Relaxed structures: AuSnAs

In AuSnAs, every Au atom was replaced by Ag or Hg. Each began in the structure of AuSnAs, and the atoms and the lattice relaxed within its symmetry.

AuSnAs (C2), relaxed in PBEsol (VASP):
{"group": "C2", "cell": {"a": 7.518, "b": 6.566, "c": 6.636, "beta": 117.68}, "sites": [["As", "4c", 0.1845, 0.1436, 0.5795], ["Au", "4c", 0.2427, 0.9995, 0.2635], ["Sn", "4c", 0.2105, 0.3712, 0.0881]]}

AuSnAs (C2), relaxed in OFR2 (VASP):
{"group": "C2", "cell": {"a": 7.669, "b": 6.533, "c": 6.623, "beta": 117.48}, "sites": [["As", "4c", 0.1805, 0.1417, 0.5775], ["Au", "4c", 0.2455, 0.9998, 0.2637], ["Sn", "4c", 0.2047, 0.3728, 0.0857]]}

AgSnAs (C2), relaxed in PBEsol (VASP):
{"group": "C2", "cell": {"a": 7.107, "b": 6.703, "c": 6.745, "beta": 118.38}, "sites": [["Ag", "4c", 0.1985, 0.9914, 0.2335], ["As", "4c", 0.1949, 0.1502, 0.5753], ["Sn", "4c", 0.2304, 0.3727, 0.1095]]}

AgSnAs (C2), relaxed in OFR2 (VASP):
{"group": "C2", "cell": {"a": 7.356, "b": 6.656, "c": 6.722, "beta": 117.8}, "sites": [["Ag", "4c", 0.2288, 0.9963, 0.2533], ["As", "4c", 0.1872, 0.1448, 0.5791], ["Sn", "4c", 0.2168, 0.3732, 0.0965]]}

HgSnAs (C2), relaxed in PBEsol (VASP):
{"group": "C2", "cell": {"a": 7.121, "b": 6.941, "c": 7.235, "beta": 118.74}, "sites": [["As", "4c", 0.196, 0.1394, 0.5881], ["Hg", "4c", 0.2389, 0.9985, 0.2568], ["Sn", "4c", 0.2323, 0.3764, 0.1061]]}

HgSnAs (C2), relaxed in OFR2 (VASP):
{"group": "C2", "cell": {"a": 7.222, "b": 6.931, "c": 7.23, "beta": 118.78}, "sites": [["As", "4c", 0.1923, 0.1388, 0.5862], ["Hg", "4c", 0.2405, 0.998, 0.2555], ["Sn", "4c", 0.2281, 0.3774, 0.106]]}

AgSnAs (C2), held on the lattice of AuSnAs, relaxed in r2SCAN (VASP):
{"group": "C2", "cell": {"a": 7.821, "b": 6.538, "c": 6.65, "beta": 117.28}, "sites": [["Ag", "4c", 0.241, 0.9976, 0.2625], ["As", "4c", 0.1743, 0.1406, 0.5741], ["Sn", "4c", 0.2022, 0.3761, 0.0861]]}

AgSnAs (C2), held on the lattice of AuSnAs, relaxed in PBEsol (VASP):
{"group": "C2", "cell": {"a": 7.514, "b": 6.566, "c": 6.637, "beta": 117.66}, "sites": [["Ag", "4c", 0.1962, 0.9884, 0.2308], ["As", "4c", 0.1818, 0.1494, 0.568], ["Sn", "4c", 0.2144, 0.3764, 0.0997]]}

AgSnAs (C2), held on the lattice of AuSnAs, relaxed in OFR2 (VASP):
{"group": "C2", "cell": {"a": 7.669, "b": 6.534, "c": 6.625, "beta": 117.5}, "sites": [["Ag", "4c", 0.2358, 0.9971, 0.2583], ["As", "4c", 0.1784, 0.1425, 0.5752], ["Sn", "4c", 0.2059, 0.3748, 0.0884]]}
